Relaxed surfaces of ErY2CuO6 (P-1)

Miller indices refer to the conventional cell with roughly a = 3.6 Å, b = 5.4 Å, c = 6.8 Å, alpha = 90.7°, beta = 102.2°, gamma = 91.6°. A slab's termination, or an adsorbate's site, needn't be the most stable one. Unless it was free, the lattice is the bulk crystal's, which may come from another functional.

A (1-10) slab (4 Cu, 4 Er, 24 O and 8 Y atoms), relaxed in r2SCAN:
40
Lattice="6.3562 0 0 -0.858 6.7956 0 0 0 25.9843" pbc="T T F"
O 1.956 4.427 7.687
O 5.279 6.285 7.828
O 3.282 2.322 8.23
Y 4.033 4.556 8.39
Cu 1.534 2.887 8.554
Er 0.918 6.1 8.655
Y 5.154 1.254 8.791
O -0.21 3.552 8.922
O 3.083 6.338 9.388
O 1.062 1.336 9.46
O 3.803 3.939 10.63
O 0.808 5.711 10.748
O 5.051 1.714 11.082
Y -0.384 3.953 11.294
Cu 3.347 2.386 11.502
Er 2.935 5.795 11.538
Y 0.733 0.778 11.716
O 1.658 3.039 11.94
O 5.039 5.811 12.299
O 2.91 0.864 12.429
O 5.687 3.398 13.555
O 2.701 5.247 13.686
O 0.583 1.223 14.044
Y 1.509 3.484 14.268
Er 4.805 5.263 14.447
Cu 5.251 1.876 14.483
Y 2.625 0.308 14.69
O 3.546 2.548 14.903
O 0.576 5.346 15.236
O 4.794 0.323 15.354
O 1.18 2.926 16.524
O 4.657 4.719 16.597
O 2.452 0.709 17.062
Y 3.444 3.007 17.193
Er 0.466 4.957 17.329
Cu 0.707 1.375 17.43
Y 3.706 6.502 17.594
O 5.315 1.94 17.754
O 2.461 4.772 18.156
O -0.572 6.63 18.298
